Relaxed structures: P-3m1 Sb2Te(0001) on Fm-3m TiC(100)

3 cells of Sb2Te(0001) on 5 of TiC(100), with [11-20] along [001]; the film is strained by +0.2% and −3.5% in the plane and +2.7% along its normal. The learned potential PET-MAD placed the film on the substrate, for up to three pairs of terminations. DFT then relaxed up to 6 Å on each side of the interface, with the rest of the substrate held and the rest of the film rigid, and the same atoms of each slab alone.

The strained slab of P-3m1 Sb2Te(0001) alone (18 Sb and 9 Te atoms), relaxed in r2SCAN+rVV10:
27
Lattice="3.0589 3.0589 0 -9.1767 6.1178 0 0 0 28.8" pbc="T T F"
Sb -0.526 3.555 6.657
Sb -4.607 4.575 6.657
Sb -5.624 8.653 6.657
Sb -1.228 1.198 8.202
Sb -2.248 5.277 8.202
Sb -6.326 6.297 8.202
Sb 1.123 1.905 10.554
Sb -2.955 2.924 10.554
Sb -3.975 7.002 10.555
Sb -0.6 3.627 12.098
Sb -4.679 4.647 12.098
Sb -5.698 8.725 12.098
Te -1.244 1.212 14.757
Te -2.263 5.29 14.757
Te -6.342 6.31 14.757
Sb 1.122 1.905 16.483
Sb -2.957 2.925 16.483
Sb -3.976 7.004 16.483
Te -0.614 3.64 18.437
Te -4.692 4.659 18.437
Te -5.712 8.738 18.437
Sb -1.312 1.29 20.433
Sb -2.332 5.368 20.433
Sb -6.411 6.388 20.433
Te 1.039 1.99 22.143
Te -3.04 3.009 22.143
Te -4.059 7.088 22.143

The interface (30 C, 18 Sb, 9 Te and 30 Ti atoms), relaxed in r2SCAN+rVV10:
87
Lattice="3.0589 3.0589 0 -9.1767 6.1178 0 0 0 43.2" pbc="T T F"
C -3.06 3.059 7.074
C -0.001 3.059 7.074
C 3.058 3.059 7.074
C -6.119 6.118 7.074
C -3.06 6.118 7.074
Ti -1.531 1.53 7.174
Ti 1.528 1.53 7.174
Ti -4.59 4.589 7.174
Ti -1.531 4.589 7.174
Ti -4.59 7.648 7.174
C -1.531 1.529 9.247
C 1.528 1.529 9.247
C -4.59 4.588 9.247
C -1.531 4.588 9.247
C -4.59 7.647 9.247
Ti -0.001 0.002 9.264
Ti -3.06 3.061 9.264
Ti -0.001 3.061 9.264
Ti -6.119 6.12 9.264
Ti -3.06 6.12 9.264
Ti -1.53 1.532 11.408
Ti 1.528 1.532 11.408
C -3.059 3.058 11.4
C 0 3.058 11.4
C 3.059 3.058 11.4
Ti -4.589 4.591 11.408
Ti -1.53 4.591 11.408
C -6.118 6.117 11.4
C -3.059 6.117 11.4
Ti -4.589 7.649 11.408
C -1.53 1.531 13.579
Ti -3.063 3.062 13.558
Ti 0 3.06 13.558
C -4.588 4.588 13.573
C -1.53 4.59 13.568
Ti -9.173 6.115 13.557
Ti -6.118 6.119 13.561
Ti -3.058 6.117 13.562
C -7.647 7.646 13.568
C -4.589 7.648 13.572
C 0.001 0 15.736
Ti -1.528 1.529 15.684
C -3.058 3.057 15.736
C 0.001 3.06 15.739
Ti -4.595 4.596 15.709
Ti -1.534 4.593 15.705
C -6.115 6.115 15.736
C -3.061 6.12 15.734
Ti -7.641 7.642 15.702
Ti -4.58 7.64 15.709
Ti -3.075 3.075 17.796
Ti 0.002 3.058 17.802
Ti -6.121 6.122 17.837
Ti -3.053 6.112 17.836
Ti -6.098 9.16 17.794
C -1.524 1.528 17.903
C 1.527 1.532 17.867
C -4.585 4.583 17.905
C -1.526 4.587 17.871
C -4.589 7.649 17.906
Te -1.562 1.556 20.233
Te -2.64 5.699 20.812
Te -6.647 6.65 20.826
Sb 0.73 2.352 22.396
Sb -3.248 3.264 22.424
Sb -4.31 7.377 22.512
Te -0.955 4.01 24.433
Te -6.095 9.144 24.426
Te -4.997 4.998 24.482
Sb -1.67 1.669 26.425
Sb -2.689 5.747 26.425
Sb -6.768 6.767 26.425
Te 0.695 2.362 28.151
Te -3.384 3.382 28.151
Te -4.403 7.461 28.151
Sb -0.969 4.028 30.808
Sb -5.048 5.047 30.808
Sb -6.068 9.126 30.808
Sb -1.674 1.673 32.353
Sb -2.693 5.752 32.353
Sb -6.772 6.771 32.353
Sb 0.681 2.387 34.709
Sb -3.397 3.407 34.709
Sb -4.417 7.486 34.709
Sb -0.023 0.028 36.257
Sb -1.043 4.106 36.257
Sb -5.121 5.126 36.257

The strained slab of P-3m1 Sb2Te(0001) alone (18 Sb and 9 Te atoms), relaxed in r2SCAN+rVV10:
27
Lattice="3.0589 3.0589 0 -9.1767 6.1178 0 0 0 28.8" pbc="T T F"
Te -1.571 1.582 6.636
Te -2.592 5.662 6.637
Te -6.67 6.681 6.636
Sb 0.801 2.275 8.338
Sb -3.277 3.295 8.338
Sb -4.298 7.374 8.338
Te -0.943 4.011 10.332
Te -5.022 5.032 10.332
Te -6.041 9.11 10.332
Sb -1.654 1.665 12.317
Sb -2.673 5.744 12.317
Sb -6.752 6.763 12.317
Te 0.711 2.359 14.042
Te -3.368 3.378 14.042
Te -4.387 7.457 14.042
Sb -0.953 4.024 16.7
Sb -5.032 5.044 16.7
Sb -6.052 9.122 16.7
Sb -1.658 1.669 18.245
Sb -2.678 5.748 18.245
Sb -6.756 6.767 18.245
Sb 0.697 2.384 20.6
Sb -3.381 3.403 20.6
Sb -4.401 7.482 20.6
Sb -0.007 0.024 22.148
Sb -1.027 4.103 22.148
Sb -5.105 5.123 22.148
